Relaxed surfaces of CuPZr2Si2Se (P4/nmm)

Miller indices refer to the conventional cell with roughly a = 3.6 Å, c = 17.8 Å. A slab's termination, or an adsorbate's site, needn't be the most stable one. Unless it was free, the lattice is the bulk crystal's, which may come from another functional.

A (001) slab (2 Cu, 2 P, 2 Se, 4 Si and 4 Zr atoms), relaxed in r2SCAN+rVV10:
14
Lattice="3.5847 0 0 0 3.5847 0 0 0 30.8453" pbc="T T F"
Se 2.688 2.688 7.408
Zr 0.896 0.896 8.547
Si 2.688 0.896 10.7
Si 0.896 2.688 10.7
Zr 2.688 2.688 12.868
P 0.896 0.896 13.825
Cu 2.688 0.896 15.423
Cu 0.896 2.688 15.423
P 2.688 2.688 17.021
Zr 0.896 0.896 17.977
Si 2.688 0.896 20.145
Si 0.896 2.688 20.145
Zr 2.688 2.688 22.298
Se 0.896 0.896 23.437

A (113) slab (10 Cu, 10 P, 10 Se, 20 Si and 20 Zr atoms), relaxed in r2SCAN+rVV10:
70
Lattice="5.0695 0 0 2.5347 19.5742 0 0 0 26.0096" pbc="T T F"
Se 2.535 6.713 7.585
Zr 5.069 5.853 7.769
P 5.069 19.557 7.81
Si 1.28 3.394 7.906
Si 3.789 3.394 7.906
Zr 5.069 0.843 8.294
Cu 3.82 17.661 8.398
Cu 6.319 17.661 8.398
Se 5.069 8.865 8.515
Zr 2.535 14.793 8.737
P 5.069 15.69 8.721
Si 3.797 12.275 8.793
Si 6.342 12.275 8.793
Zr 2.535 9.763 9.09
Zr 2.535 4.947 9.906
P 2.535 18.592 10.148
Si 1.259 2.445 10.199
Si 3.811 2.445 10.199
Se 5.069 5.911 10.342
Zr 5.069 19.501 10.547
Cu 3.821 16.623 10.687
Cu 6.318 16.623 10.687
Zr 5.069 13.789 10.833
Se 2.535 7.826 10.967
Si 3.795 11.279 11.076
Si 6.344 11.279 11.076
P 2.535 14.649 11.25
Zr 5.069 8.755 11.369
Zr 5.069 3.926 12.272
P 5.069 17.61 12.471
Si 1.271 1.438 12.582
Si 3.798 1.438 12.582
Se 2.535 4.885 12.624
Zr 2.535 18.508 12.853
Cu 3.811 15.635 13.005
Cu 6.328 15.635 13.005
Zr 2.535 12.763 13.157
Se 5.069 6.811 13.385
Si 3.806 10.258 13.428
Si 6.333 10.258 13.428
P 5.069 13.661 13.539
Zr 2.535 7.771 13.737
Zr 2.535 2.942 14.641
P 2.535 16.622 14.759
Si 1.261 0.418 14.934
Si 3.809 0.418 14.934
Se 5.069 3.871 15.043
Zr 5.069 17.482 15.176
Cu 3.821 14.648 15.323
Cu 6.318 14.648 15.323
Zr 5.069 11.77 15.463
Se 2.535 5.785 15.668
Si 1.276 9.251 15.811
Si 3.794 9.251 15.811
P 2.535 12.679 15.861
Zr 5.069 6.75 16.104
Zr 5.069 1.934 16.919
Si 3.797 18.996 17.217
Si 6.342 18.996 17.217
P 5.069 15.581 17.289
Zr 2.535 16.478 17.273
Se 2.535 2.831 17.494
Cu 3.82 13.61 17.612
Cu 6.319 13.61 17.612
Zr 2.535 10.854 17.715
Si 1.254 8.303 18.104
Si 3.815 8.303 18.104
Zr 2.535 5.844 18.24
P 5.069 11.714 18.199
Se 5.069 4.984 18.424

A (102) slab (8 Cu, 8 P, 8 Se, 16 Si and 16 Zr atoms), relaxed in r2SCAN+rVV10:
56
Lattice="3.5847 0 0 0 19.4094 0 0 0 27.8337" pbc="T T F"
Se 2.688 5.285 7.555
P 2.688 14.375 7.558
Si 2.688 10.512 8.017
Si 2.688 1.427 8.156
Cu 0.896 15.616 8.182
Zr 0.896 12.703 8.815
Zr 0.896 3.688 8.866
Zr 2.688 7.936 8.94
Zr 2.688 18.252 9.133
Si 0.896 10.001 9.615
Si 0.896 0.907 9.737
Cu 2.688 15.096 9.82
Se 0.896 6.368 10.178
P 0.896 16.671 10.272
P 2.688 12.9 10.814
Se 2.688 3.795 10.959
Si 2.688 9.336 11.365
Cu 0.896 14.425 11.422
Si 2.688 0.165 11.493
Zr 2.688 6.675 12.233
Zr 0.896 11.362 12.183
Zr 0.896 2.177 12.282
Zr 2.688 16.867 12.317
Si 0.896 8.693 13.023
Cu 2.688 13.765 13.079
Si 0.896 18.899 13.121
Se 0.896 5.046 13.496
P 0.896 15.282 13.632
P 2.688 11.621 14.202
Se 2.688 2.447 14.338
Si 2.688 8.004 14.712
Cu 0.896 13.137 14.754
Si 2.688 18.209 14.81
Zr 0.896 10.035 15.516
Zr 0.896 0.818 15.601
Zr 2.688 5.316 15.552
Zr 2.688 15.54 15.651
Si 0.896 7.328 16.341
Cu 2.688 12.477 16.412
Si 0.896 17.566 16.469
Se 0.896 3.697 16.874
P 0.896 14.002 17.02
P 2.688 10.232 17.561
Se 2.688 1.125 17.656
Cu 0.896 11.806 18.014
Si 2.688 6.586 18.097
Si 2.688 16.901 18.218
Zr 0.896 8.65 18.7
Zr 0.896 18.966 18.894
Zr 2.688 3.805 18.967
Zr 2.688 14.199 19.019
Si 0.896 6.065 19.678
Cu 2.688 11.286 19.651
Si 0.896 16.391 19.817
Se 0.896 2.208 20.278
P 0.896 12.527 20.275

A (215) slab (14 Cu, 14 P, 14 Se, 28 Si and 28 Zr atoms), relaxed in r2SCAN+rVV10:
98
Lattice="8.0155 0 0 0 19.7377 0 0 0 25.4122" pbc="T T F"
Se 6.834 13.859 7.357
Si 7.768 17.551 7.722
P 5.349 4.828 8.039
Zr 1.051 15.061 8.073
Cu 6.909 3.267 8.189
Si 6.153 8.532 8.207
Zr 0.534 0.397 8.442
Si 2.015 17.769 8.537
P 2.84 1.566 8.592
Zr 7.534 6.128 8.617
Se 3.6 14.607 8.706
Cu 1.299 3.325 8.754
Zr 6.91 11.101 8.804
Se 1.306 12.253 8.938
Si 0.407 8.798 9.025
Si 4.369 18.124 9.139
Cu 3.684 3.727 9.2
Zr 5.998 15.78 9.255
P 1.991 5.474 9.369
Si 2.792 9.084 9.667
Zr 5.139 1.045 9.801
Zr 4.438 6.736 9.839
Si 6.814 18.433 9.829
P 7.607 2.211 10.021
Cu 5.938 4.103 10.26
Si 5.225 9.411 10.312
Zr 3.577 11.72 10.251
Se 5.986 12.981 10.484
Se 0.35 15.171 10.535
Si 1.2 18.744 10.658
Zr 2.82 16.396 10.803
Cu 0.395 4.37 10.88
P 6.794 6.235 11.018
Si 7.612 9.742 11.126
Zr 2.027 1.686 11.198
Zr 1.221 7.386 11.312
Si 3.623 19.061 11.351
Cu 2.808 4.726 11.53
P 4.407 2.905 11.55
Zr 0.402 12.394 11.649
Si 2.018 10.049 11.838
Se 5.228 15.853 11.894
Se 2.809 13.652 11.991
Si 5.994 19.424 12.091
Zr 7.595 17.139 12.284
Cu 5.182 5.075 12.363
P 3.611 6.836 12.429
Zr 6.805 2.332 12.627
Si 4.402 10.387 12.57
Si 0.407 0.029 12.842
Zr 6.02 8.085 12.785
P 1.199 3.581 12.983
Cu 7.643 5.341 13.05
Zr 5.23 13.015 13.128
Si 6.831 10.73 13.321
Se 2.001 16.502 13.421
Se 7.596 14.301 13.518
Si 2.791 0.368 13.575
Zr 4.407 17.761 13.764
Cu 2.001 5.691 13.882
P 0.403 7.511 13.862
Zr 3.588 3.03 14.1
Si 1.186 11.093 14.061
Zr 2.782 8.73 14.214
Si 5.213 0.675 14.286
P 6.031 4.182 14.395
Cu 4.414 6.046 14.532
Zr 1.989 13.758 14.61
Si 3.61 11.41 14.754
Se 4.459 14.983 14.877
Se 6.839 17.173 14.928
Si 7.6 1.006 15.101
Cu 6.887 6.313 15.152
Zr 1.232 18.435 15.161
P 5.218 8.205 15.392
Zr 0.372 3.681 15.573
Zr 7.686 9.372 15.612
Si 6.011 11.721 15.583
Si 2.017 1.333 15.746
P 2.818 4.942 16.044
Cu 1.125 6.69 16.212
Zr 6.827 14.374 16.157
Si 0.44 12.03 16.273
Si 4.402 1.618 16.387
Se 3.503 17.901 16.474
Zr 5.915 19.053 16.608
Cu 3.51 7.092 16.658
Se 1.209 15.547 16.707
Zr 5.291 4.288 16.795
P 1.969 8.851 16.821
Si 2.795 12.385 16.875
Zr 4.276 10.02 16.97
Si 6.672 1.885 17.205
Cu 5.916 7.149 17.223
Zr 3.759 15.093 17.34
P 7.476 5.589 17.373
Si 5.057 12.603 17.691
Se 5.991 16.295 18.056

A (111) slab (10 Cu, 10 P, 10 Se, 20 Si and 20 Zr atoms), relaxed in r2SCAN+rVV10:
70
Lattice="5.0695 0 0 2.5347 18.2141 0 0 0 27.1078" pbc="T T F"
P 5.069 1.473 7.558
Zr 2.535 2.249 7.907
Si 3.799 13.169 7.959
Si 6.34 13.169 7.959
Se 2.535 7.54 8.077
Se 5.069 9.781 8.446
Zr 5.069 6.75 8.471
Cu 3.794 17.961 8.573
Cu 6.345 17.961 8.573
Zr 2.535 10.799 8.788
Si 1.265 4.388 9.191
Si 3.804 4.388 9.191
Zr 5.069 15.163 9.443
P 2.535 16.183 9.387
P 2.535 1.053 10.109
Zr 5.069 2.035 10.249
Si 3.804 12.789 10.335
Si 6.335 12.789 10.335
Zr 2.535 6.354 10.777
Se 5.069 7.4 10.951
Se 2.535 9.415 11.102
Cu 3.777 17.5 11.07
Cu 6.362 17.5 11.07
Zr 5.069 10.433 11.238
Si 1.266 4.028 11.734
Si 3.804 4.028 11.734
Zr 2.535 14.786 11.883
P 5.069 15.746 12.038
P 5.069 0.729 12.586
Zr 2.535 1.667 12.735
Si 3.803 12.424 12.859
Si 6.336 12.424 12.859
Zr 5.069 5.998 13.32
Se 2.535 7.01 13.437
Cu 3.803 17.156 13.554
Cu 6.336 17.156 13.554
Se 5.069 9.088 13.671
Zr 2.535 10.1 13.788
Si 1.268 3.673 14.249
Si 3.801 3.673 14.249
Zr 5.069 14.431 14.373
P 2.535 15.368 14.522
P 2.535 0.351 15.07
Zr 5.069 1.312 15.225
Si 3.8 12.069 15.374
Si 6.339 12.069 15.374
Zr 2.535 5.665 15.87
Se 5.069 6.682 16.006
Cu 3.777 16.812 16.038
Cu 6.362 16.812 16.038
Se 2.535 8.697 16.157
Zr 5.069 9.744 16.331
Si 1.269 3.308 16.773
Si 3.8 3.308 16.773
Zr 2.535 14.063 16.859
P 5.069 15.045 16.999
Zr 2.535 0.935 17.665
P 2.535 18.128 17.721
Si 3.8 11.71 17.917
Si 6.339 11.71 17.917
Zr 5.069 5.299 18.32
Cu 3.794 16.351 18.534
Cu 6.345 16.351 18.534
Zr 2.535 9.348 18.637
Se 2.535 6.316 18.662
Se 5.069 8.558 19.031
Si 1.264 2.928 19.148
Si 3.805 2.928 19.148
Zr 5.069 13.849 19.201
P 2.535 14.625 19.55

A (112) slab (10 Cu, 10 P, 10 Se, 20 Si and 20 Zr atoms), relaxed in r2SCAN+rVV10 with the first 24 atoms held:
70
Lattice="5.0695 0 0 0 18.7357 0 0 0 26.671" pbc="T T F"
Si 1.267 3.166 11.215
Si 3.802 3.166 11.215
Se 2.535 8.708 11.457
P 0 18.552 11.591
Zr 0 9.719 11.741
Zr 2.535 0.741 11.85
Cu 1.267 16.678 12.38
Cu 3.802 16.678 12.38
Zr 2.535 13.88 12.91
Zr 0 4.902 13.02
P 0 14.805 13.17
Se 2.535 5.913 13.304
Si 1.267 11.455 13.545
Si 3.802 11.455 13.545
Si 1.267 2.48 13.656
Si 3.802 2.48 13.656
Se 0 8.022 13.897
P 2.535 17.866 14.031
Zr 2.535 9.033 14.181
Zr 0 0.055 14.291
Cu 1.267 15.992 14.821
Cu 3.802 15.992 14.821
Zr 0 13.194 15.35
Zr 2.535 4.216 15.46
Cu 1.254 17.935 7.732
Cu 3.816 17.935 7.732
P 0 16.055 7.999
Se 2.535 7.163 8.146
Zr 2.535 15.207 8.245
Zr 0 6.315 8.418
Si 1.268 12.776 8.661
Si 3.802 12.776 8.661
Si 1.276 3.879 8.808
Si 3.793 3.879 8.808
Se 0 9.406 8.871
P 2.535 0.609 8.954
Zr 2.535 10.334 9.325
Zr 0 1.431 9.472
Cu 1.272 17.337 10.021
Cu 3.797 17.337 10.021
Zr 0 14.572 10.497
Zr 2.535 5.637 10.62
P 2.535 15.454 10.756
Se 0 6.688 10.955
Si 1.274 12.133 11.069
Si 3.796 12.133 11.069
P 2.535 14.148 15.647
Se 0 5.232 15.769
Si 1.272 10.731 16.022
Si 3.798 10.731 16.022
Si 1.258 1.8 16.131
Si 3.812 1.8 16.131
Se 2.535 7.232 16.246
P 0 17.166 16.416
Zr 0 8.267 16.588
Zr 2.535 18.087 16.7
Cu 1.268 15.257 17.406
Cu 3.801 15.257 17.406
Zr 2.535 12.523 17.71
Zr 0 3.591 17.889
P 0 13.373 18.083
Se 2.535 4.53 18.342
Si 1.254 10.036 18.403
Si 3.815 10.036 18.403
Si 1.262 1.159 18.529
Si 3.807 1.159 18.529
Zr 2.535 7.591 18.789
P 2.535 16.59 18.938
Zr 0 17.408 18.895
Se 0 6.745 19.063

A (112) slab (10 Cu, 10 P, 10 Se, 20 Si and 20 Zr atoms), relaxed in r2SCAN+rVV10:
70
Lattice="5.0695 0 0 0 18.7357 0 0 0 27.2009" pbc="T T F"
Cu 1.093 17.968 7.894
Se 2.536 7.217 8.12
P 5.061 16.044 8.112
Zr 2.529 15.218 8.317
Zr 0 6.374 8.393
Si 1.282 12.772 8.669
Si 3.812 12.779 8.667
Si 1.277 3.947 8.814
Si 3.788 3.946 8.809
Se 0.007 9.406 8.795
P 2.533 0.573 9.011
Zr 2.544 10.336 9.269
Zr 5.059 1.497 9.505
Cu 3.895 17.438 9.706
Cu 1.387 17.358 10.118
Zr 0.025 14.561 10.52
Zr 2.532 5.712 10.623
P 2.564 15.463 10.812
Se 5.069 6.717 10.944
Si 1.285 12.095 11.06
Si 3.807 12.098 11.056
Si 1.25 3.265 11.208
Si 3.799 3.265 11.209
Se 2.54 8.668 11.367
P 5.053 18.569 11.549
Zr 0.006 9.644 11.65
Zr 2.515 0.795 11.826
Cu 1.259 16.684 12.436
Cu 3.811 16.714 12.369
Zr 2.547 13.821 12.943
Zr 5.064 4.977 13.088
P 0.007 14.769 13.184
Se 2.531 5.965 13.329
Si 1.272 11.389 13.523
Si 3.816 11.389 13.523
Si 1.263 2.546 13.678
Si 3.788 2.546 13.678
Se 0.004 7.969 13.872
P 2.528 17.901 14.017
Zr 2.54 8.957 14.113
Zr 5.058 0.114 14.258
Cu 1.276 15.987 14.765
Cu 3.793 15.956 14.832
Zr 0.019 13.14 15.375
Zr 2.528 4.291 15.551
P 2.551 14.102 15.652
Se 5.065 5.267 15.834
Si 1.285 10.67 15.993
Si 3.805 10.67 15.992
Si 1.25 1.839 16.141
Si 3.797 1.836 16.145
Se 2.536 7.218 16.257
P 5.041 17.208 16.389
Zr 0.002 8.223 16.578
Zr 2.509 18.11 16.681
Cu 1.148 15.313 17.083
Cu 3.709 15.233 17.495
Zr 2.546 12.438 17.696
Zr 5.06 3.599 17.932
P 0.002 13.361 18.19
Se 2.527 4.529 18.406
Si 1.258 9.988 18.387
Si 3.816 9.989 18.392
Si 1.253 1.163 18.532
Si 3.792 1.156 18.534
Zr 2.534 7.561 18.808
Zr 0.006 17.452 18.884
Se 5.069 6.717 19.081
P 2.544 16.627 19.089
Cu 1.442 14.703 19.307
